Relaxed structures from a DFT study of the aqueous cleavage of the Ge-H bond of GeH3-H by water; 3 further explicit waters

They can include metastable forms and fragments. Learned potentials proposed many of the starting structures.

The reactants' complex (1 Ge, 12 H and 4 O atoms, singlet), relaxed in B3LYP-D4 in a continuum of water:
17
pbc="F F F"
Ge -1.887 -1.284 -0.947
H -1.784 -0.278 0.21
O 0.128 2.354 0.405
O 0.581 0.45 2.338
O 1.321 0.737 -1.475
O 1.678 -1.216 0.439
H -1.423 -0.618 -2.255
H -0.995 -2.504 -0.651
H -3.347 -1.748 -1.101
H 0.556 1.853 -0.334
H 0.657 3.159 0.507
H 0.37 1.188 1.712
H -0.279 0.149 2.669
H 1.465 -0.026 -0.86
H 0.64 0.43 -2.093
H 1.262 -0.705 1.177
H 1.058 -1.94 0.26

The products' complex (1 Ge, 12 H and 4 O atoms, singlet), relaxed in B3LYP-D4 in a continuum of water:
17
pbc="F F F"
Ge 1.082 -2.398 -0.398
H 1.343 0.494 1.667
O -1.807 -0.214 1.061
O -0.128 -1.134 -0.91
O -1.196 2.363 0.316
O 0.675 1.395 -1.45
H 1.9 -1.842 0.78
H 1.938 -2.608 -1.654
H 0.306 -3.665 0.002
H -2.745 -0.372 0.877
H -1.662 0.744 0.858
H -0.759 -0.898 -0.185
H 1.379 1.146 2.058
H -0.731 2.85 1.014
H 0.465 1.591 -2.376
H -0.492 2.109 -0.333
H 0.434 0.439 -1.326
